Relaxed point defects in Cd4SeS3 (Pmn21)

Each is one defect in a periodic cell, named by the atoms that it adds and removes. Nearby atoms may have rearranged, and its site needn't be the most stable one. Unless it was free, the lattice is the bulk crystal's, which may come from another functional.

Si in place of one Se atom (Cd24S18Se5Si), relaxed in r2SCAN+rVV10:
48
Lattice="0 7.2504 -6.8124 8.371 0 -6.8124 -8.371 -7.2504 -6.8124" pbc="T T T"
Cd 2.181 1.68 -17.506
Cd 0.285 -0.606 -17.131
S -1.888 -2.049 -16.361
Si 0.021 1.894 -16.009
Cd -4.075 1.27 -13.918
Cd -0.044 -6.057 -13.77
Cd -2.064 -2.388 -13.839
Cd 1.979 -2.456 -13.684
Cd 4.19 1.281 -13.691
Cd 6.329 4.827 -13.675
Cd 0.083 1.067 -13.641
S -2.098 -4.781 -12.977
Se -4.193 -1.161 -12.865
S -2.062 2.354 -12.824
S -0.037 -1.293 -12.749
S 2.132 2.286 -12.659
Cd -2.099 -4.841 -10.424
Cd 4.229 6.072 -10.356
Cd -6.243 -4.65 -10.338
Cd 4.81 -0.843 -10.343
Cd -1.994 2.378 -10.328
Cd 6.351 2.794 -10.321
Cd -0.195 -1.514 -10.237
Cd -4.266 -1.099 -10.211
Cd 2.178 2.4 -10.165
S -4.232 -6.003 -9.628
S -2.372 -2.465 -9.422
S -6.364 -2.298 -9.41
Se 0.083 1.002 -9.398
S -4.076 1.3 -9.407
S 4.368 1.396 -9.4
S -1.95 4.776 -9.417
S 2.188 4.832 -9.445
S 1.287 -3.443 -9.335
Cd 1.899 -2.713 -6.923
Cd -2.082 -2.545 -6.922
Cd 4.162 1.277 -6.853
Cd 2.01 4.875 -6.909
Cd 0.006 1.153 -6.757
S -6.237 -4.901 -6.28
Se 4.04 -1.286 -6.216
S -0.028 -1.295 -6.063
S 2.07 2.47 -6.074
Se -4.203 -1.232 -5.993
S -2.072 2.432 -6.035
S -0.024 6.088 -6.019
Cd 0.129 -1.295 -3.534
Se -0.016 1.238 -2.774

Si in place of one Se atom (Cd24S18Se5Si, charge +2), relaxed in r2SCAN+rVV10:
48
Lattice="0 7.2504 -6.8124 8.371 0 -6.8124 -8.371 -7.2504 -6.8124" pbc="T T T"
Cd 0.343 -1.708 -17.39
Cd 2.553 2.68 -17.131
S -1.902 -1.482 -16.289
Si -1.734 0.747 -15.993
Cd -1.976 -2.186 -13.792
Cd -0.396 1.187 -13.803
Cd 0.004 -6.111 -13.734
Cd 4.082 1.271 -13.65
Cd 2.047 -2.405 -13.591
Cd 6.312 4.81 -13.643
S -2.077 -4.682 -13.447
Cd -4.295 1.317 -13.338
S 1.851 2.326 -13.094
Se -4.209 -1.248 -12.798
S 0.052 -1.14 -12.79
S 1.914 -4.796 -12.707
S -2.223 2.512 -12.581
Cd -1.69 -4.815 -11.012
Cd 2.07 2.381 -10.587
Cd 6.381 1.909 -10.45
Cd -5.863 -4.746 -10.318
Cd -0.038 -1.243 -10.276
Cd 3.993 6.151 -10.307
Cd -3.958 -1.252 -10.183
Cd 4.205 -1.177 -10.224
Cd -2.077 2.503 -10.075
S 4.156 1.291 -9.59
S -1.987 -2.668 -9.532
S 2.135 4.705 -9.529
S 2.096 -2.346 -9.408
S -4.148 1.155 -9.376
Se 0.068 1.207 -9.363
S -2.087 4.924 -9.351
S -6.076 -2.429 -9.326
S -3.993 -6.099 -9.081
Cd 4.133 1.291 -7.062
Cd -2.026 -2.538 -6.983
Cd 2.122 4.709 -7.02
Cd 2.009 -2.476 -6.871
Cd 0.045 1.148 -6.742
S 0.084 5.986 -6.155
Se 4.161 -1.152 -6.075
S -2.101 2.401 -6.067
S -0.037 -1.268 -6.034
Se -4.114 -1.22 -6.043
S 2.142 2.401 -5.987
Cd 0.041 -1.369 -3.513
Se 0.305 1.188 -2.721

Si in place of one Se atom (Cd24S18Se5Si, charge +4), loosely relaxed in r2SCAN+rVV10:
48
Lattice="0 7.2504 -6.8124 8.371 0 -6.8124 -8.371 -7.2504 -6.8124" pbc="T T T"
Cd -0.08 -1.7 -17.333
S -2.17 -2.393 -16.257
Si 1.654 2.139 -15.457
Cd 1.924 -2.384 -13.95
Cd -4.125 1.131 -13.958
Cd 6.325 4.729 -13.762
Cd -0.083 -6.13 -13.676
Cd -2.081 -2.439 -13.746
Cd 4.31 1.084 -13.374
S 2.016 2.348 -13.244
S -2.086 -4.828 -12.928
Se -4.213 -1.218 -12.862
S -0.019 -1.367 -12.761
S -2.279 2.363 -12.696
Cd -0.143 1.093 -12.615
Cd 2.955 -4.357 -11.191
Cd -2.555 -4.49 -10.551
Cd -6.282 -4.821 -10.408
Cd -4.258 -1.028 -10.269
Cd 6.188 2.467 -10.298
Cd 4.171 6.038 -10.336
Cd -0.002 -1.643 -10.24
Cd 4.157 -1.215 -10.071
Cd -2.226 2.454 -10.123
Cd 2.034 2.478 -9.832
S -4.201 -6.047 -9.624
S -6.277 -2.374 -9.606
Se -0.091 0.995 -9.584
S 4.123 1.21 -9.511
S -2.117 4.826 -9.453
S 2.039 4.904 -9.541
S -2.241 -2.351 -9.37
S 2.093 -2.809 -9.314
S -4.525 1.372 -9.267
Cd 2.022 4.832 -6.984
Cd -2.152 -2.562 -6.853
Cd 4.165 1.319 -6.948
Cd -0.008 1.137 -6.836
Cd 2.018 -2.296 -6.618
S -6.278 -4.862 -6.531
S 2.041 2.428 -6.157
S -0.14 -1.268 -6.088
Se 4.241 -1.181 -6.134
S -0.037 5.999 -6.116
S -2.055 2.392 -6.037
Se -4.329 -1.393 -5.912
Cd -0.079 -1.223 -3.549
Se -0.045 1.228 -2.677

Si in place of one Se atom (Cd24S18Se5Si, charge +1, atomic moments summing to 0.5 μB), relaxed in r2SCAN+rVV10:
48
Lattice="0 7.2504 -6.8124 8.371 0 -6.8124 -8.371 -7.2504 -6.8124" pbc="T T T"
Cd 2.19 1.683 -17.553
Cd 0.257 -0.649 -17.148
S -1.886 -2.058 -16.356
Si 0.084 1.94 -15.971
Cd -4.105 1.222 -13.887
Cd -0.02 -6.095 -13.81
Cd -2.053 -2.43 -13.843
Cd 2.002 -2.44 -13.689
Cd 4.194 1.271 -13.708
Cd 6.341 4.824 -13.68
Cd -0.066 1.153 -13.493
S -2.042 -4.817 -12.925
Se -4.177 -1.209 -12.867
S -0.036 -1.27 -12.797
S -2.157 2.388 -12.764
S 2.098 2.285 -12.734
Cd -2.222 -4.789 -10.418
Cd 4.233 6.045 -10.37
Cd -6.25 -4.648 -10.338
Cd -0.177 -1.457 -10.281
Cd 4.823 -0.816 -10.323
Cd -2.022 2.384 -10.258
Cd 6.355 2.793 -10.349
Cd -4.232 -1.17 -10.224
Cd 2.182 2.399 -10.221
S -4.231 -6.027 -9.597
S 2.194 4.818 -9.462
S 1.302 -3.442 -9.362
S -2.296 -2.486 -9.385
S -6.359 -2.284 -9.414
Se 0.089 1.02 -9.405
S -4.105 1.229 -9.427
S 4.368 1.426 -9.403
S -1.947 4.788 -9.416
Cd 1.91 -2.666 -6.911
Cd -2.084 -2.512 -6.862
Cd 4.184 1.283 -6.859
Cd 2.018 4.847 -6.928
Cd 0.02 1.168 -6.755
S -6.249 -4.895 -6.304
Se 4.062 -1.278 -6.225
S -0.021 -1.28 -6.066
S -2.078 2.427 -6.057
S 2.093 2.461 -6.065
Se -4.208 -1.216 -5.97
S -0.003 6.076 -6.024
Cd 0.138 -1.3 -3.536
Se -0.017 1.235 -2.796

Si in place of one Se atom (Cd24S18Se5Si, charge +3, atomic moments summing to 0.5 μB), relaxed in r2SCAN+rVV10:
48
Lattice="0 7.2504 -6.8124 8.371 0 -6.8124 -8.371 -7.2504 -6.8124" pbc="T T T"
Cd 0.32 -1.712 -17.371
Cd 2.58 2.717 -17.191
S -1.937 -1.551 -16.24
Si -1.83 0.623 -15.891
Cd -0.004 -6.127 -13.663
Cd -2.011 -2.344 -13.731
Cd 4.136 1.263 -13.707
Cd 6.339 4.773 -13.705
Cd 2.099 -2.424 -13.626
Cd -0.277 1.176 -13.617
Cd -4.296 1.273 -13.419
S -2.081 -4.791 -13.145
S 1.927 2.336 -13.096
Se -4.214 -1.272 -12.853
S 0.039 -1.211 -12.869
S -2.211 2.49 -12.702
Cd -1.842 -4.588 -10.709
Cd 2.135 2.404 -10.58
Cd 6.379 1.892 -10.498
Cd -6.034 -4.722 -10.362
Cd 3.971 6.097 -10.374
Cd 0.03 -1.183 -10.341
Cd -4.008 -1.193 -10.244
Cd 4.206 -1.132 -10.185
Cd -2.064 2.512 -10.165
S -1.978 -2.471 -9.454
S 4.191 1.328 -9.534
S 2.119 4.718 -9.524
S -6.068 -2.421 -9.351
S 2.093 -2.336 -9.436
S -4.131 1.192 -9.428
Se 0.084 1.248 -9.428
S -2.087 4.912 -9.405
S -4.002 -6.098 -9.209
Cd 4.147 1.257 -7.013
Cd 2.086 4.692 -7.025
Cd -2.018 -2.459 -6.903
Cd 2.013 -2.471 -6.907
Cd 0.049 1.135 -6.81
Se 4.19 -1.206 -6.118
S -2.072 2.383 -6.1
S 0.069 5.966 -6.129
S -6.414 -4.81 -5.95
Se -4.129 -1.195 -6.008
S 0.007 -1.25 -6.026
S 2.131 2.379 -6.02
Cd 0.043 -1.346 -3.512
Se 0.251 1.19 -2.648

Si in place of one Se atom (Cd48S36Se11Si, charge -2), relaxed in r2SCAN+rVV10:
96
Lattice="8.371 7.2504 -6.8124 -8.371 7.2504 -6.8124 0 14.5008 6.8124" pbc="T T T"
Cd -0.002 13.388 -10.31
Cd -0.003 20.347 -10.335
S -2.089 12.02 -9.505
S 2.091 12.02 -9.504
Si 0.007 15.722 -9.509
Se 0.001 22.888 -9.5
Cd -6.301 12.092 -6.962
Cd -1.982 12.104 -6.984
Cd 1.987 12.104 -6.984
Cd 6.307 12.093 -6.962
Cd -0.002 15.681 -7.037
Cd -4.118 15.848 -6.981
Cd 4.123 15.848 -6.982
Cd -2.028 19.237 -7.019
Cd 2.033 19.236 -7.015
Cd -4.168 8.55 -6.946
Cd 4.174 8.552 -6.948
Cd 0.003 22.9 -6.857
Cd 0.002 8.447 -6.848
S -6.225 9.727 -6.113
S -2.068 9.703 -6.101
S 2.073 9.703 -6.102
S 6.232 9.726 -6.113
Se -4.148 13.349 -6.096
Se 4.154 13.349 -6.096
S 0.002 20.483 -6.093
S -2.075 24.156 -6.088
S 2.082 24.155 -6.089
S 0.004 27.724 -6.103
S 0.002 13.291 -5.985
S -2.068 16.936 -5.994
S 2.071 16.934 -5.995
Cd -2.115 9.749 -3.571
Cd 2.118 9.751 -3.572
Cd 0.001 20.438 -3.563
Cd 0 5.996 -3.504
Cd -6.346 9.631 -3.505
Cd 6.353 9.617 -3.506
Cd -0.001 13.238 -3.477
Cd -4.143 13.378 -3.458
Cd 4.144 13.376 -3.457
Cd -6.23 16.91 -3.538
Cd 6.232 16.91 -3.538
Cd -2.133 16.989 -3.486
Cd 2.138 16.99 -3.487
Cd -2.156 24.165 -3.549
Cd 2.156 24.166 -3.549
Cd -4.26 6.122 -3.37
Cd 4.26 6.12 -3.371
Cd -4.184 20.526 -3.425
Cd 4.185 20.527 -3.424
S -2.118 4.869 -2.691
S 2.12 4.87 -2.69
S -4.127 8.544 -2.687
Se 0.002 8.484 -2.652
S 4.13 8.543 -2.688
S -6.193 12.116 -2.714
S 6.194 12.106 -2.718
S -6.271 19.297 -2.677
S 6.274 19.298 -2.677
S -4.191 22.944 -2.675
Se 0.001 22.92 -2.68
S 4.194 22.945 -2.677
S -2.097 12.105 -2.629
S 2.098 12.106 -2.629
Se 0.003 15.725 -2.591
S -4.166 15.768 -2.615
S 4.17 15.767 -2.614
S -2.085 19.357 -2.599
S 2.089 19.357 -2.598
Cd -2.041 12.046 -0.091
Cd 2.047 12.044 -0.091
Cd -4.167 15.772 -0.077
Cd 4.175 15.773 -0.076
Cd -6.317 19.298 -0.133
Cd -2.048 19.317 -0.058
Cd 2.055 19.315 -0.056
Cd 6.324 19.299 -0.134
Cd 0.002 8.429 -0.007
Cd 0.004 15.691 0.044
Cd 0.004 1.209 0.199
S 0.003 6.014 0.736
S -2.093 9.658 0.741
S 2.098 9.657 0.741
Se -4.209 13.279 0.751
S 0.003 13.27 0.79
Se 4.214 13.279 0.751
S -2.082 16.93 0.8
S 2.089 16.93 0.801
S 0.003 20.543 0.769
Se -4.195 20.571 0.774
Se 4.201 20.572 0.773
Cd 0.001 13.251 3.343
Cd -2.12 16.955 3.357
Cd 2.122 16.956 3.357
Se 0.002 15.706 4.276

Si in place of one Se atom (Cd48S36Se11Si, charge -1, atomic moments summing to 0.5 μB), relaxed in r2SCAN+rVV10:
96
Lattice="8.371 7.2504 -6.8124 -8.371 7.2504 -6.8124 0 14.5008 6.8124" pbc="T T T"
Cd 0.132 13.356 -10.296
Cd 0.011 20.529 -10.34
S 2.167 12.034 -9.465
S -2.046 12.122 -9.505
Se -0.007 23.024 -9.482
Si -0.014 15.691 -9.441
Cd -4.186 8.561 -6.958
Cd -6.339 12.125 -6.989
Cd -2.034 12.083 -6.974
Cd -0.148 15.672 -6.952
Cd -4.189 15.843 -6.975
Cd 4.086 15.838 -6.982
Cd 1.998 19.272 -6.983
Cd 4.194 8.587 -6.917
Cd 2.004 12.092 -6.94
Cd 6.31 12.083 -6.949
Cd -2.058 19.323 -6.937
Cd -0.012 8.469 -6.819
Cd -0.014 22.955 -6.838
S -6.288 9.733 -6.204
S -2.102 9.703 -6.076
S 2.077 9.701 -6.069
S 6.276 9.727 -6.057
Se -4.184 13.355 -6.096
Se 4.162 13.354 -6.089
S 1.99 16.922 -6.072
S -0.008 20.544 -6.074
S -2.098 24.197 -6.085
S 2.07 24.195 -6.075
S -0.003 27.767 -6.081
S -0.024 13.267 -6.007
S -2.155 16.988 -5.999
Cd -6.455 9.723 -3.669
Cd -6.225 17.002 -3.559
Cd 2.106 17.003 -3.562
Cd 6.205 16.992 -3.558
Cd 0.011 6.024 -3.531
Cd -2.209 9.729 -3.536
Cd 2.182 9.739 -3.533
Cd 6.435 9.862 -3.469
Cd -0.019 13.225 -3.502
Cd -2.167 16.998 -3.494
Cd -0.004 20.506 -3.536
Cd 2.165 24.194 -3.537
Cd -2.139 24.267 -3.545
Cd -4.206 6.148 -3.395
Cd 4.269 6.165 -3.411
Cd -4.203 13.36 -3.449
Cd 4.143 13.412 -3.446
Cd -4.184 20.621 -3.428
Cd 4.183 20.598 -3.426
S -2.095 4.898 -2.677
S 2.139 4.923 -2.71
Se -0.012 8.52 -2.676
S -4.295 8.578 -2.706
S 4.269 8.595 -2.694
S -6.275 12.112 -2.701
S -2.134 12.111 -2.655
S 2.101 12.12 -2.653
S 4.151 15.819 -2.656
S -6.266 19.376 -2.678
S 2.089 19.374 -2.659
S 6.271 19.365 -2.678
S -4.183 23.035 -2.685
Se -0.007 22.983 -2.658
S 4.214 23 -2.651
S 6.236 12.254 -2.648
Se -0.017 15.728 -2.64
S -4.211 15.77 -2.647
S -2.105 19.386 -2.647
Cd -2.083 12.068 -0.124
Cd 2.028 12.077 -0.123
Cd -4.21 15.797 -0.115
Cd 4.163 15.829 -0.122
Cd -6.343 19.327 -0.137
Cd -2.062 19.333 -0.114
Cd 2.043 19.341 -0.123
Cd 6.331 19.331 -0.134
Cd -0.032 1.191 0.009
Cd -0.045 8.463 -0.03
Cd -0.018 15.702 -0.006
S -0.015 6.052 0.74
S -2.147 9.681 0.719
S 2.053 9.691 0.721
Se -4.239 13.309 0.744
S -0.03 13.28 0.748
Se 4.164 13.345 0.746
S -2.11 16.946 0.743
S 2.061 16.959 0.75
S -0.011 20.547 0.742
Se 4.19 20.591 0.748
Se -4.206 20.587 0.759
Cd -0.001 13.266 3.289
Cd -2.145 17.012 3.283
Cd 2.143 17.022 3.291
Se -0.001 15.754 4.155
